CaCdIn2Cl2Br4 (C2/m)

CaCdIn2Cl2Br4 was derived from CaInClBr2 (Cmcm; itself a constructed crystal) by replacing 50% of the Ca by Cd in an ordered pattern.

Method
Our DFT code relaxed the cell in HSE06, with our DFT code's soft PAW datasets, plane waves to 420 eV, Gaussian smearing of 0.02 eV, and energies, forces and stresses corrected to twice the k-points along each axis by r2SCAN's change. A copy was also relaxed with r2SCAN (our DFT code) and the machine-learned potential PET-OMat-S.

Computing times, on virtual CPUs of a shared Intel Xeon server
Method | k-points | One run
HSE06 (our DFT code) | 5×5×2 | 3.3 min on 2 CPUs
r2SCAN (our DFT code) | 7×7×3 | 3.3 min on 2 CPUs
r2SCAN (our DFT code, second run) | 7×7×3 | 2.7 min on 4 CPUs
LC-ωPBE (our DFT code) | 4×4×2 | 3.9 min on 2 CPUs
PET-OMat-S | n/a | under 1 s on 1 CPU
One run is the wall time to compute the 10-atom cell from scratch, at fixed geometry with those k-points, plus any analysis of its bands, orbitals and charges, which differs between methods. Semilocal runs correct the energies, forces and stresses of HSE06 (our DFT code) and LC-ωPBE (our DFT code) for a coarse k-mesh, and a single run's time leaves them out.

The formation energy's elemental references include the Br2 molecule.

Structure
data_CaCdIn2Cl2Br4
_symmetry_space_group_name_H-M 'C2/m'
_symmetry_Int_Tables_number 12
_cell_length_a 14.596
_cell_length_b 4.161
_cell_length_c 10.32
_cell_angle_alpha 90
_cell_angle_beta 90.21
_cell_angle_gamma 90
loop_
_atom_site_label
_atom_site_fract_x
_atom_site_fract_y
_atom_site_fract_z
Cl1 0.063 0 0.2475
Cd1 0 0 0
Ca1 0 0 0.5
Br1 0.3664 0 0.4537
Br2 0.377 0 0.0493
In1 0.719 0 0.2487

Properties
Property | HSE06 | r2SCAN | PET-OMat-S
Band gap (eV) | 3.61 | 3.06 | n/a
Formation energy (eV/atom) | −1.372 | −1.496 | −1.376
Volume per atom (Å³) | 31.34 | 30.45 | 31.68
Bulk modulus (GPa) | n/a | n/a | 15

In ABINIT, PBEsol gives a band gap of 0.49 eV (while in our DFT code it gives 2.43 eV). LC-ωPBE typically makes a semiconductor's gap 4.5 eV too wide. The hybrid LC-ωPBE in our DFT code disagrees on the band gap, giving 8.34 eV. Local-orbital LDA in the program CP2K disagrees on the volume per atom, giving 27.76 Å³.

Stability
At 0 K, HSE06 finds no imaginary vibration at the zone centre. Its HSE06 energy of mixing from CaInClBr2 and CdInClBr2 in the Cmcm structure is +3 meV/atom.